Relaxed crystal structures

Pd4Cu3Al2 (P-3m1), relaxed in r2SCAN:
{"group": "P-3m1", "cell": {"a": 4.193, "c": 7.898}, "sites": [["Pd", "2c", 0, 0, 0.3243], ["Pd", "2d", "1/3", "2/3", 0.1112], ["Cu", "1a", 0, 0, 0], ["Cu", "2d", "1/3", "2/3", 0.4602], ["Al", "2d", "1/3", "2/3", 0.7782]]}

Pd4Cu3Al2 (I4/mmm), relaxed in r2SCAN:
{"group": "I4/mmm", "cell": {"a": 3.01, "c": 26.522}, "sites": [["Cu", "2a", 0, 0, 0], ["Pd", "4e", 0, 0, 0.4428], ["Al", "4e", 0, 0, 0.1128], ["Pd", "4e", 0, 0, 0.3325], ["Cu", "4e", 0, 0, 0.2272]]}

Pd4Cu3Al2 (I4/mmm), relaxed in PBEsol:
{"group": "I4/mmm", "cell": {"a": 3.005, "c": 26.297}, "sites": [["Cu", "2a", 0, 0, 0], ["Pd", "4e", 0, 0, 0.4432], ["Al", "4e", 0, 0, 0.1127], ["Pd", "4e", 0, 0, 0.3325], ["Cu", "4e", 0, 0, 0.2272]]}

Cu12Al3Si (P4/mmm), relaxed in r2SCAN:
{"group": "P4/mmm", "cell": {"a": 3.628, "c": 14.493}, "sites": [["Cu", "1a", 0, 0, 0], ["Cu", "1b", 0, 0, 0.5], ["Cu", "2g", 0, 0, 0.2533], ["Cu", "4i", 0, 0.5, 0.1263], ["Cu", "4i", 0, 0.5, 0.3792], ["Al", "1c", 0.5, 0.5, 0], ["Al", "2h", 0.5, 0.5, 0.252], ["Si", "1d", 0.5, 0.5, 0.5]]}

Cu12Al3Si (P4/mmm), relaxed in r2SCAN:
{"group": "P4/mmm", "cell": {"a": 5.111, "c": 7.286}, "sites": [["Si", "1a", 0, 0, 0], ["Al", "1c", 0.5, 0.5, 0], ["Al", "2e", 0, 0.5, 0.5], ["Cu", "2f", 0, 0.5, 0], ["Cu", "1b", 0, 0, 0.5], ["Cu", "1d", 0.5, 0.5, 0.5], ["Cu", "8r", 0.248, 0.248, 0.247]]}
